Relaxed crystal structures

HfIrAs (F-43m), relaxed in r2SCAN+rVV10:
{"group": "F-43m", "cell": {"a": 6.08}, "sites": [["Hf", "4a", 0, 0, 0], ["As", "4b", 0.5, 0.5, 0.5], ["Ir", "4c", 0.25, 0.25, 0.25]]}

TiIrAs (F-43m), relaxed in r2SCAN+rVV10:
{"group": "F-43m", "cell": {"a": 5.885}, "sites": [["Ti", "4a", 0, 0, 0], ["As", "4b", 0.5, 0.5, 0.5], ["Ir", "4c", 0.25, 0.25, 0.25]]}

IrAsSe (Pca21), relaxed in r2SCAN+rVV10:
{"group": "Pca2_1", "cell": {"a": 5.953, "b": 5.968, "c": 5.945}, "sites": [["Ir", "4a", 1.0057, 0.2438, 0], ["As", "4a", 0.6203, 0.8731, 0.6227], ["Se", "4a", 0.3838, 0.6351, 0.3868]]}

HfTiIr2As2 (R3m), relaxed in r2SCAN+rVV10:
{"group": "R3m", "cell": {"a": 4.231, "c": 20.748}, "sites": [["Ti", "3a", 0, 0, 0], ["Hf", "3a", 0, 0, 0.4998], ["Ir", "3a", 0, 0, 0.1216], ["Ir", "3a", 0, 0, 0.6272], ["As", "3a", 0, 0, 0.2513], ["As", "3a", 0, 0, 0.7488]]}

LiScIrAs (F-43m), relaxed in LDA:
{"group": "F-43m", "cell": {"a": 6.108}, "sites": [["Sc", "4a", 0, 0, 0], ["As", "4b", 0.5, 0.5, 0.5], ["Ir", "4c", 0.25, 0.25, 0.25], ["Li", "4d", 0.75, 0.75, 0.75]]}

IrSnAs (Pmn21), relaxed in LDA:
{"group": "Pmn2_1", "cell": {"a": 3.012, "b": 5.778, "c": 6.436}, "sites": [["Ir", "2a", 0, 0.2214, 0], ["Sn", "2a", 0, 0.4203, 0.3663], ["As", "2a", 0, 0.0742, 0.641]]}

IrAsS (Pmn21), relaxed in r2SCAN+rVV10:
{"group": "Pmn2_1", "cell": {"a": 3.697, "b": 5.812, "c": 4.683}, "sites": [["Ir", "2a", 0, 0.2539, 0], ["S", "2a", 0, 0.6296, 0.1934], ["As", "2a", 0, 0.8711, 0.7942]]}
